Relaxed surfaces of Hf3As (C2/c)

Miller indices refer to the conventional cell with roughly a = 15.4 Å, b = 5.4 Å, c = 15.3 Å, beta = 90.3°. A slab's termination, or an adsorbate's site, needn't be the most stable one. Unless it was free, the lattice is the bulk crystal's, which may come from another functional.

A (001) slab (8 As and 24 Hf atoms), relaxed in r2SCAN:
32
Lattice="5.3904 0 0 -2.6952 7.7081 0 0 0 28.7692" pbc="T T F"
Hf -1.217 3.593 7.72
As 0.168 5.893 7.775
Hf 2.83 6.364 7.856
Hf 2.652 0.901 8.136
As -0.021 1.308 8.416
Hf 1.617 3.741 9.091
Hf 1.314 6.96 10.305
Hf -1.263 5.282 10.389
Hf 3.916 2.364 10.685
Hf 1.311 0.754 10.81
Hf 1.144 4.009 11.999
As 2.794 6.395 12.521
As 2.468 1.871 13.11
Hf 0.082 6.8 13.106
Hf -0.198 1.26 13.491
Hf -1.425 4.085 13.601
Hf 1.271 3.581 15.169
Hf 2.497 6.405 15.278
Hf 2.778 0.865 15.663
As -0.227 5.795 15.659
As 0.099 1.27 16.248
Hf 3.839 3.656 16.77
Hf -1.384 6.911 17.959
Hf 1.221 5.301 18.084
Hf 1.432 2.383 18.38
Hf 4.01 0.705 18.464
Hf -1.078 3.924 19.678
As 2.675 6.358 20.354
Hf -0.043 6.765 20.633
Hf 0.135 1.302 20.913
As 2.863 1.772 20.995
Hf 1.478 4.073 21.049

A (20-1) slab (16 As and 48 Hf atoms), relaxed in r2SCAN:
64
Lattice="5.3904 0 0 2.6952 17.138 0 0 0 29.1627" pbc="T T F"
Hf 5.581 10.454 7.766
As 2.91 10.463 8.137
Hf 1.579 6.354 8.478
Hf 4.098 12.898 8.47
Hf 4.155 7.986 8.852
As 2.924 2.216 9.009
Hf 4.163 4.709 9.214
Hf 5.563 1.594 9.265
As 5.474 14.937 9.56
Hf 6.835 12.482 9.73
Hf 2.78 15.564 9.679
Hf 6.806 9.078 10.013
Hf 1.412 3.978 10.543
Hf 4.22 10.595 10.64
As 5.585 6.562 10.714
Hf 2.535 0.215 10.832
Hf 2.875 6.618 11.322
As 5.187 0.305 11.628
Hf 3.816 13.378 11.595
Hf 4.03 2.867 11.715
Hf 6.644 14.868 12.242
Hf 6.576 11.481 12.518
As 2.558 9.085 12.585
Hf 5.267 8.396 12.698
Hf 5.292 5.294 13.121
Hf 1.224 2.219 13.193
As 2.584 4.608 13.215
Hf 3.966 16.037 13.398
Hf 3.837 0.356 14.036
Hf 4.017 10.862 13.995
As 5.152 13.437 14.01
Hf 2.912 7.069 14.453
Hf 2.478 13.498 14.71
Hf 4.249 3.073 15.127
As 5.629 7.129 15.153
Hf 6.763 9.704 15.168
Hf 1.424 4.53 15.765
As 2.807 15.958 15.948
Hf 1.471 1.21 15.97
Hf 5.489 15.273 16.042
Hf 5.514 12.17 16.464
Hf 4.205 9.085 16.645
As 2.832 11.481 16.578
Hf 4.137 5.699 16.921
Hf 4.056 0.561 17.447
As 2.898 3.123 17.534
Hf 1.574 7.188 17.567
Hf 2.515 13.949 17.841
Hf 5.551 3.213 18.331
As 5.195 14.004 18.449
Hf 6.561 9.972 18.523
Hf 3.979 16.589 18.62
Hf 3.975 11.488 19.149
Hf 3.946 8.085 19.432
Hf 2.61 5.003 19.484
As 5.307 5.629 19.602
Hf 2.523 1.834 19.898
Hf 6.618 15.858 19.949
As 5.161 1.212 20.153
Hf 6.626 12.581 20.31
Hf 1.293 7.669 20.693
Hf 3.812 14.213 20.684
As 2.48 10.104 21.025
Hf 5.2 10.113 21.397

A (201) slab (16 As and 48 Hf atoms), relaxed in r2SCAN with the first 25 atoms held:
64
Lattice="5.3904 0 0 -2.6952 17.2146 0 0 0 28.9214" pbc="T T F"
Hf 4.126 2.507 11.726
Hf 1.431 0.866 11.984
Hf -1.491 14.662 12.341
Hf -0.214 11.671 12.598
Hf 1.332 6.746 12.779
Hf 1.562 16.696 12.773
As 2.457 12.277 12.968
Hf 2.795 9.554 13.224
As -0.114 4.518 13.301
As 0.114 9.207 13.845
Hf 2.595 4.171 13.922
As 2.933 1.448 14.179
Hf 4.058 6.979 14.367
Hf 1.133 14.243 14.373
Hf 0.214 2.054 14.548
Hf -1.204 16.277 14.806
Hf -1.431 12.859 15.162
Hf 1.265 11.218 15.42
Hf 1.491 7.8 15.777
Hf 0.214 4.808 16.034
Hf 3.829 9.834 16.21
Hf 1.363 17.098 16.216
As 2.933 5.415 16.404
Hf 2.595 2.692 16.661
As 2.809 14.87 16.738
Hf -1.347 10.732 7.716
Hf 1.687 12.531 8.111
Hf 1.321 9.376 8.317
Hf 3.988 7.823 8.494
Hf 4.11 4.246 9.048
As 0.075 1.867 9.326
Hf 2.744 1.392 9.362
Hf -1.295 13.613 9.397
Hf 1.004 6.444 9.539
Hf 2.569 16.418 9.869
As 0.165 11.375 9.958
As -0.126 16.038 10.178
Hf 2.834 11.013 10.502
As 2.491 8.318 10.763
Hf 1.524 3.915 10.883
Hf 1.377 13.838 10.888
Hf -0.196 8.91 11.093
Hf 3.907 5.916 11.346
As -0.129 2.363 17.239
Hf 0.097 14.518 17.369
As -0.198 11.798 17.613
Hf 1.285 0.132 17.817
Hf -1.124 7.381 17.798
Hf 2.526 12.409 18.016
Hf 1.276 9.374 18.275
Hf 1.458 6.016 18.599
Hf 4.115 4.353 18.858
Hf 3.807 1.047 19.108
Hf 1.41 2.995 19.51
Hf 2.539 15.175 19.468
Hf -1.291 10.296 19.689
As -0.146 15.838 19.863
Hf 0.024 13.082 20.05
As 2.648 8.087 20.524
Hf -0.033 7.65 20.649
As 2.756 12.712 20.758
As 0.2 4.946 21.139
Hf 1.317 10.441 21.119
Hf 2.847 5.49 21.192

A (11-2) slab (24 As and 72 Hf atoms), relaxed in r2SCAN:
96
Lattice="8.1658 0 0 -3.6389 18.401 0 0 0 26.974" pbc="T T F"
As 3.285 13.339 7.595
Hf 2.538 5.046 7.705
As 3.793 8.058 7.738
Hf 2.761 10.607 7.764
As 5.24 4.307 7.878
Hf -0.415 5.292 7.938
Hf 6.144 1.821 8.211
Hf -2.623 14.721 8.241
As 1.859 17.481 8.179
Hf 3.134 0.48 8.274
Hf 5.745 11.731 8.266
Hf 1.207 7.827 8.62
Hf 0.605 13.358 8.688
Hf 0.942 2.638 8.798
Hf 6.244 8.712 8.822
Hf 4.567 17.822 8.772
Hf 2.843 15.349 9.586
Hf 4.562 6.24 9.7
Hf -0.199 16.065 9.676
Hf 0.404 10.661 9.789
Hf 3.693 3.014 9.872
Hf 3.377 12.316 10.158
As -0.844 6.59 10.264
Hf 3.42 9.222 10.341
Hf 6.681 3.862 10.404
Hf 1.624 5.319 10.461
Hf 5.104 0.249 10.687
As 7.64 1.33 10.654
As -2.774 16.032 10.659
As 5.758 10.667 10.761
Hf 2.053 0.261 10.95
Hf -1.788 13.34 10.916
Hf 0.772 8.151 11.787
Hf 1.046 13.481 11.751
As 1.569 16.166 11.928
Hf 5.853 8.187 12.018
As 3.348 7.065 12.106
As 1.971 10.811 12.067
Hf 1.181 3.075 12.338
Hf 4.339 4.571 12.383
Hf 3.912 17.591 12.377
As 3.654 1.852 12.498
Hf 3.968 14.473 12.505
Hf -0.825 5.438 12.919
Hf -0.616 10.785 12.887
Hf -1.189 16.153 12.904
Hf 6.379 2.19 12.993
Hf 4.479 11.499 13.076
Hf 1.097 18.127 13.898
Hf 2.835 9.036 13.981
Hf 1.665 0.441 14.087
Hf 1.874 5.788 14.055
Hf -1.401 13.473 14.07
As 5.561 9.373 14.476
Hf 1.607 15.153 14.469
Hf 4.876 6.654 14.591
Hf -0.132 8.15 14.636
Hf 1.664 12.036 14.597
As 7.244 0.414 14.907
As 5.867 4.161 14.868
Hf 3.362 3.038 14.956
As 4.007 13.46 15.046
Hf 0.277 3.075 15.187
Hf 4.53 16.145 15.223
Hf -1.004 10.964 16.024
Hf -0.801 16.287 16.058
As 3.457 0.558 16.213
As 1.575 9.896 16.32
Hf 4.111 10.977 16.287
As 0.184 13.594 16.315
Hf -0.575 5.906 16.513
Hf 5.795 2.003 16.633
Hf 2.534 7.364 16.57
As 1.893 4.635 16.71
Hf 2.199 17.31 16.816
Hf 5.522 8.212 17.102
Hf 0.645 0.564 17.185
Hf 4.653 4.985 17.274
Hf -2.391 13.561 17.298
Hf 2.733 14.277 17.388
Hf 2.971 2.514 18.152
Hf 0.107 8.587 18.176
Hf 1.008 11.805 18.201
Hf -3.195 16.269 18.286
Hf -0.158 3.399 18.354
Hf -2.085 10.745 18.7
Hf 0.033 14.905 18.733
Hf -0.169 17.896 18.708
Hf 3.071 9.404 18.763
As 3.717 12.146 18.795
Hf 1.464 5.933 19.036
As 3.975 6.918 19.096
Hf 6.454 0.618 19.21
As 5.422 3.168 19.236
Hf 6.677 6.179 19.269
As 2.291 16.288 19.379

A (110) slab (24 As and 72 Hf atoms), relaxed in r2SCAN with the first 35 atoms held:
96
Lattice="8.1658 0 0 -0.0805 15.3494 0 0 0 29.762" pbc="T T F"
As 2.535 10.25 11.896
Hf 7.807 15.097 12.085
Hf 1.117 7.932 12.588
Hf 2.748 0.163 12.976
Hf 7.002 4.73 12.97
As 6.932 9.643 13.06
As 6.897 1.968 13.275
Hf 3.964 6.22 13.337
Hf 6.821 12.404 13.373
Hf 4.332 3.047 13.599
Hf 3.753 12.302 13.589
Hf 1.264 2.945 13.815
Hf 4.121 9.13 13.851
As 1.188 13.382 13.914
As 1.153 5.706 14.128
Hf 1.083 10.619 14.219
Hf 5.338 15.186 14.213
Hf 6.968 7.417 14.6
Hf 0.278 0.253 15.103
As 5.55 5.099 15.292
Hf 6.412 10.229 15.749
As 5.353 12.773 15.742
Hf 1.723 7.833 15.791
Hf 6.386 2.554 15.938
Hf 3.413 1.451 15.991
Hf 2.958 4.623 15.977
Hf 3.348 10.717 16.3
Hf 8.085 12.786 16.339
Hf 2.893 13.889 16.286
As 0.953 2.567 16.535
Hf 8.06 5.111 16.528
Hf 4.583 7.507 16.486
As 0.756 10.241 16.985
Hf 6.028 15.087 17.174
Hf 7.504 7.923 17.677
Hf 3.152 8.166 7.56
As 0.577 9.805 7.898
Hf 0.416 4.658 8.077
Hf 4.512 0.349 8.245
As 0.635 1.958 8.174
Hf 5.538 6.206 8.437
Hf 0.479 12.47 8.423
Hf 6.117 2.942 8.494
Hf 5.562 12.296 8.542
As 3.025 13.354 8.66
Hf 3.096 3.043 8.837
As 2.772 5.774 8.823
Hf 5.772 9.156 8.805
Hf 2.907 10.616 9.179
Hf 7.097 15.24 9.233
Hf 0.549 7.49 9.349
Hf 2.088 0.248 9.903
As 7.296 5.149 10.265
Hf 3.511 7.838 10.585
Hf 0.025 10.239 10.635
As 7.126 12.768 10.686
Hf 0.009 2.58 10.825
Hf 5.216 1.483 10.95
Hf 4.712 4.647 10.889
Hf 4.682 13.918 11.097
Hf 5.148 10.755 11.225
Hf 1.719 12.808 11.23
Hf 1.66 5.156 11.375
Hf 6.371 7.547 11.351
As 2.707 2.559 11.457
Hf 0.951 0.181 18.12
Hf 5.237 4.745 18.114
As 5.165 9.635 18.129
As 5.101 1.943 18.356
Hf 2.208 6.207 18.501
Hf 5.023 12.36 18.507
Hf 2.529 3.096 18.719
Hf 1.964 12.258 18.716
Hf 7.632 2.933 18.943
Hf 2.363 9.132 18.911
As 7.521 13.418 18.948
As 7.615 5.713 19.186
Hf 7.502 10.627 19.296
Hf 3.542 15.124 19.278
Hf 5.203 7.386 19.645
Hf 6.681 0.263 20.421
As 3.813 5.117 20.563
Hf 4.728 10.096 20.844
Hf 4.623 2.524 20.936
Hf 8.1 7.887 20.863
Hf 1.603 1.408 20.952
As 3.599 12.652 21.038
Hf 1.142 13.973 21.016
Hf 1.188 4.616 21.074
Hf 6.367 12.74 21.347
Hf 6.356 5.173 21.405
Hf 2.889 7.678 21.397
Hf 1.63 10.605 21.366
As 7.317 2.684 21.714
As 7.196 10.267 22.069
Hf 4.074 15.147 22.14

A (111) slab (24 As and 72 Hf atoms), relaxed in r2SCAN with the first 41 atoms held:
96
Lattice="8.1658 0 0 1.6987 16.1797 0 0 0 29.6876" pbc="T T F"
Hf 2.058 1.375 11.743
Hf 2.897 9.455 11.771
As 4.314 11.873 11.843
Hf 5.743 7.594 11.943
Hf 3.478 14.492 12.031
Hf 6.451 15.556 12.327
As 2.932 6.858 12.533
As 8.711 10.931 12.757
Hf 5.192 2.233 12.963
Hf 8.166 3.296 13.259
Hf 5.9 10.195 13.347
As 7.33 5.916 13.447
Hf 7.887 0.235 13.547
Hf 8.747 8.334 13.519
As 2.732 3.121 13.831
Hf 4.737 5.248 13.947
Hf 8.6 13.453 13.923
Hf 5.532 13.289 14.096
Hf 2.862 11.493 14.164
Hf 2.748 0.349 14.523
Hf 1.673 5.538 14.623
As 2.967 14.211 14.743
Hf 3.503 8.354 14.78
Hf 6.362 7.826 15.338
As 6.897 1.968 15.374
Hf 8.191 10.641 15.494
Hf 7.117 15.83 15.594
Hf 4.332 2.891 16.022
Hf 7.002 4.687 15.953
Hf 1.264 2.726 16.195
Hf 5.127 10.931 16.17
As 7.132 13.059 16.287
Hf 1.117 7.846 16.598
Hf 1.977 15.945 16.571
As 2.535 10.264 16.671
Hf 3.964 5.985 16.771
Hf 1.699 12.883 16.858
Hf 4.672 13.947 17.154
As 1.153 5.249 17.36
As 6.932 9.322 17.584
Hf 3.413 0.624 17.79
Hf 6.797 0.841 7.849
As 2.205 12.549 7.928
Hf 7.05 3.603 8.426
Hf 1.708 4.903 8.585
As 1.042 7.542 8.555
Hf 7.66 11.826 8.621
Hf 1.303 1.795 8.676
Hf 2.466 10 8.716
As 4.508 4.784 8.869
Hf 6.57 6.981 9.106
Hf 2.062 14.998 9.125
Hf 4.57 12.915 9.29
Hf 7.187 14.934 9.376
Hf 4.534 2.019 9.728
As 4.635 15.81 9.673
Hf 3.493 7.184 9.849
Hf 5.28 9.872 10.004
Hf 8.187 9.458 10.469
As 0.536 3.535 10.63
Hf 1.773 12.23 10.68
Hf 7.172 1.268 10.772
Hf 6.126 4.551 11.146
Hf 8.784 6.321 11.108
Hf 3.065 4.345 11.346
Hf 6.889 12.542 11.334
As 8.905 14.661 11.501
Hf 6.323 1.671 18.166
Hf 4.082 8.589 18.203
As 5.558 4.299 18.254
Hf 6.987 6.706 18.368
Hf 7.719 14.836 18.399
As 0.95 1.525 18.615
Hf 6.784 11.835 18.724
Hf 2.976 3.635 18.762
Hf 1.077 9.835 19.009
Hf 3.707 11.652 19.056
Hf 2.649 14.942 19.262
Hf 8.103 3.929 19.424
As 9.346 12.594 19.531
Hf 1.701 6.736 19.635
Hf 4.616 6.296 20.109
Hf 6.39 8.996 20.282
Hf 5.408 14.119 20.255
As 5.084 0.363 20.551
Hf 2.595 1.407 20.764
Hf 5.277 3.219 20.817
Hf 7.655 1.107 20.914
Hf 3.313 9.101 21.003
As 5.316 11.412 21.214
Hf 8.35 14.333 21.267
Hf 7.445 6.158 21.408
Hf 2.312 4.443 21.463
Hf 7.972 11.314 21.466
As 8.842 8.671 21.592
As 7.751 3.541 22.13
